Relaxed crystal structures

YGeNbO6 (P21/c), relaxed in r2SCAN:
{"group": "P2_1/c", "cell": {"a": 5.11, "b": 14.523, "c": 5.625, "beta": 87.47}, "sites": [["Y", "4e", 0.7554, 0.0012, 0.2297], ["Nb", "4e", 0.3157, 0.1731, 0.315], ["Ge", "4e", 0.813, 0.1595, 0.69], ["O", "4e", 0.4085, 0.0857, 0.0975], ["O", "4e", 0.9137, 0.0845, 0.9132], ["O", "4e", 0.0216, 0.0951, 0.4493], ["O", "4e", 0.5316, 0.0985, 0.5656], ["O", "4e", 0.1144, 0.2604, 0.1432], ["O", "4e", 0.6286, 0.2504, 0.844]]}

YSnNbO6 (P21/c), relaxed in r2SCAN:
{"group": "P2_1/c", "cell": {"a": 5.277, "b": 14.97, "c": 5.63, "beta": 89.65}, "sites": [["Y", "4e", 0.7617, -0.0004, 0.2238], ["Nb", "4e", 0.3132, 0.1632, 0.3179], ["Sn", "4e", 0.8058, 0.169, 0.6876], ["O", "4e", 0.4244, 0.0864, 0.0909], ["O", "4e", 0.9252, 0.082, 0.9227], ["O", "4e", 0.0309, 0.0932, 0.4391], ["O", "4e", 0.5148, 0.0913, 0.5689], ["O", "4e", 0.1449, 0.2578, 0.1495], ["O", "4e", 0.634, 0.2624, 0.8952]]}

YZrNbO6 (Pban), relaxed in r2SCAN:
{"group": "Pban", "origin": 2, "cell": {"a": 5.194, "b": 16.095, "c": 5.127}, "sites": [["Y", "4i", 0.25, 0.9155, 0], ["Nb", "4j", 0.25, 0.0888, 0.5], ["Zr", "2a", 0.25, 0.25, 0], ["Zr", "2c", 0.75, 0.25, 0.5], ["O", "8m", 0.0183, 0.1495, 0.2875], ["O", "8m", 0.9238, 0.9765, 0.2557], ["O", "8m", 0.5176, 0.1891, 0.2261]]}

YZrNbO6 (P2/c), relaxed in r2SCAN:
{"group": "P2/c", "cell": {"a": 5.133, "b": 16.169, "c": 5.189, "beta": 93.32}, "sites": [["Y", "2e", 0, 0.9132, 0.25], ["Y", "2e", 0, 0.5823, 0.25], ["Nb", "2f", 0.5, 0.0763, 0.25], ["Nb", "2f", 0.5, 0.4024, 0.25], ["Zr", "2e", 0, 0.2519, 0.25], ["Zr", "2f", 0.5, 0.7483, 0.25], ["O", "4g", 0.2983, 0.1472, 0.0363], ["O", "4g", 0.2572, 0.9797, 0.951], ["O", "4g", 0.2098, 0.191, 0.5355], ["O", "4g", 0.2782, 0.3509, 0.4931], ["O", "4g", 0.2536, 0.527, 0.5913], ["O", "4g", 0.2427, 0.31, 0.9984]]}

YHfNbO6 (P2/c), relaxed in r2SCAN:
{"group": "P2/c", "cell": {"a": 5.131, "b": 16.168, "c": 5.161, "beta": 93.48}, "sites": [["Y", "2e", 0, 0.9128, 0.25], ["Y", "2e", 0, 0.5823, 0.25], ["Nb", "2f", 0.5, 0.0767, 0.25], ["Nb", "2f", 0.5, 0.4014, 0.25], ["Hf", "2e", 0, 0.2542, 0.25], ["Hf", "2f", 0.5, 0.7499, 0.25], ["O", "4g", 0.3073, 0.1475, 0.0258], ["O", "4g", 0.2559, 0.9794, 0.9485], ["O", "4g", 0.2064, 0.1915, 0.5298], ["O", "4g", 0.2771, 0.3504, 0.4948], ["O", "4g", 0.2531, 0.5276, 0.5927], ["O", "4g", 0.2459, 0.3093, 0.9993]]}
